Relaxed surfaces of Mg2AlGa4 (I4/mmm)

Miller indices refer to the conventional cell with roughly a = 8.6 Å, c = 7.1 Å. A slab's termination, or an adsorbate's site, needn't be the most stable one. Unless it was free, the lattice is the bulk crystal's, which may come from another functional.

A (101) slab (4 Al, 16 Ga and 8 Mg atoms), relaxed in r2SCAN:
28
Lattice="7.045 0 0 -1.7411 6.8265 0 0 0 23.9479" pbc="T T F"
Ga 0.85 1.757 7.392
Ga 3.811 5.569 7.392
Ga -0.783 6.082 7.528
Mg 3.455 0.479 8.068
Al 2.722 3.359 8.127
Mg 5.693 3.36 8.068
Ga 6.199 0.657 9.21
Ga 0.804 4.849 9.227
Al 4.25 2.171 10.331
Mg 1.313 2.192 10.368
Mg 3.504 5.013 10.368
Ga -0.895 3.948 10.988
Ga 1.258 6.718 10.988
Ga -1.371 6.539 11.393
Ga 3.031 3.119 12.555
Ga 0.403 2.939 12.96
Ga 2.555 5.71 12.96
Mg 2.088 0.639 13.58
Al 6.196 0.66 13.617
Mg 5.201 4.645 13.58
Ga 4.248 2.174 14.738
Ga 0.856 4.809 14.721
Al -1.061 6.298 15.821
Mg -0.053 2.352 15.88
Mg 3.012 6.297 15.88
Ga 2.443 3.576 16.42
Ga 2.552 1.074 16.556
Ga 4.894 4.089 16.556

A (301) slab (8 Al, 32 Ga and 16 Mg atoms), relaxed in r2SCAN:
56
Lattice="8.6448 0 0 -4.3224 11.3611 0 0 0 23.8663" pbc="T T F"
Ga 2.551 10.935 7.218
Ga -2.62 10.956 7.191
Ga 4.339 6.943 7.573
Mg -1.671 5.864 7.739
Mg 1.688 5.861 7.738
Al -0.048 10.792 7.67
Ga 0.003 3.62 8.096
Ga -2.454 8.609 8.109
Ga 2.487 8.589 8.123
Mg 2.699 2.084 8.172
Mg 5.923 2.085 8.175
Ga 4.326 4.433 8.164
Ga -0.02 1.063 8.456
Al 0.014 7.991 8.829
Ga 4.319 0.588 10.041
Ga 2.341 4.298 10.003
Ga 6.307 4.299 10.006
Ga 4.333 8.323 10.117
Al 0.004 5.396 10.168
Mg -2.588 10.67 10.158
Mg 2.587 10.659 10.17
Ga 4.33 5.788 10.91
Mg -1.863 7.303 11.001
Mg 1.878 7.3 11.005
Ga -0.001 9.555 10.997
Ga 2.449 2.015 11.081
Ga 6.195 2.015 11.08
Al -0.002 1.353 11.427
Al 4.324 10.109 12.439
Ga -1.873 9.446 12.786
Ga 1.873 9.446 12.785
Ga 4.323 1.906 12.869
Mg 2.444 4.161 12.861
Mg 6.186 4.159 12.865
Ga -0.007 5.673 12.956
Mg 1.736 0.802 13.696
Mg 6.91 0.792 13.708
Ga -0.01 3.139 13.749
Al 4.318 6.066 13.698
Ga 0.003 10.874 13.825
Ga -1.985 7.163 13.86
Ga 1.981 7.163 13.864
Al 4.309 3.471 15.037
Ga 4.343 10.398 15.41
Ga 1.835 2.872 15.743
Ga -0.004 7.028 15.702
Mg -1.6 9.376 15.691
Mg 1.624 9.378 15.694
Ga 6.776 2.852 15.757
Ga 4.319 7.841 15.77
Mg 2.634 5.6 16.128
Mg 5.993 5.597 16.127
Al 4.37 0.669 16.197
Ga -0.016 4.518 16.293
Ga 1.772 0.526 16.648
Ga 6.942 0.505 16.676

A (100) slab (6 Al, 24 Ga and 12 Mg atoms), relaxed in r2SCAN with the first 14 atoms held:
42
Lattice="7.0045 0 0 0 8.6448 0 0 0 25.5524" pbc="T T F"
Mg 3.502 1.758 11.505
Ga 2.214 4.322 11.482
Ga 4.79 4.322 11.482
Mg 3.502 6.887 11.505
Ga 1.288 0 12.335
Ga 5.717 0 12.335
Mg 0 2.565 12.312
Mg 0 6.08 12.312
Ga 2.214 1.735 14.07
Ga 4.79 1.735 14.07
Al 1.463 4.322 14.07
Al 5.541 4.322 14.07
Ga 2.214 6.91 14.07
Ga 4.79 6.91 14.07
Mg 0 2.673 7.148
Mg 0 5.971 7.148
Ga 1.244 0 7.237
Ga 5.761 0 7.237
Mg 3.502 1.701 7.808
Mg 3.502 6.944 7.808
Ga 2.197 4.322 7.915
Ga 4.807 4.322 7.915
Ga 1.294 2.587 9.716
Ga 5.71 2.587 9.716
Ga 1.294 6.058 9.716
Ga 5.71 6.058 9.716
Al 2.052 0 9.782
Al 4.952 0 9.782
Mg 0 2.561 15.721
Mg 0 6.083 15.721
Ga 1.292 0 15.927
Ga 5.713 0 15.927
Mg 3.502 1.778 16.602
Mg 3.502 6.866 16.602
Ga 2.193 4.322 16.901
Ga 4.811 4.322 16.901
Ga 1.229 2.317 18.259
Ga 5.776 2.317 18.259
Ga 1.229 6.328 18.259
Ga 5.776 6.328 18.259
Al 2.208 0 18.545
Al 4.796 0 18.545

A (110) slab (4 Al, 16 Ga and 8 Mg atoms), relaxed in r2SCAN with the first 10 atoms held:
28
Lattice="7.0045 0 0 -3.5022 6.1128 0 0 0 26.5456" pbc="T T F"
Al 1.463 0 11.443
Al 5.541 0 11.443
Mg 0 2.486 11.443
Mg 3.502 3.627 11.443
Ga 2.214 1.83 13.273
Ga 4.79 1.83 13.273
Ga -1.288 4.283 13.273
Ga 1.288 4.283 13.273
Mg 0 0 13.929
Mg 3.502 0 15.07
Ga 0.013 2.705 7.673
Ga 3.489 3.408 7.673
Mg 3.502 0 8.004
Mg 0 0 8.826
Ga 2.123 1.819 9.57
Ga 4.88 1.818 9.564
Ga -1.377 4.295 9.564
Ga 1.379 4.294 9.57
Ga 1.309 1.81 15.779
Ga 5.695 1.81 15.779
Ga -2.193 4.303 15.779
Ga 2.193 4.303 15.779
Al 2.123 0.001 17.623
Mg 3.502 2.438 17.553
Mg 0.001 3.675 17.553
Al 1.379 6.112 17.623
Ga 0 1.293 18.599
Ga 3.502 4.819 18.599
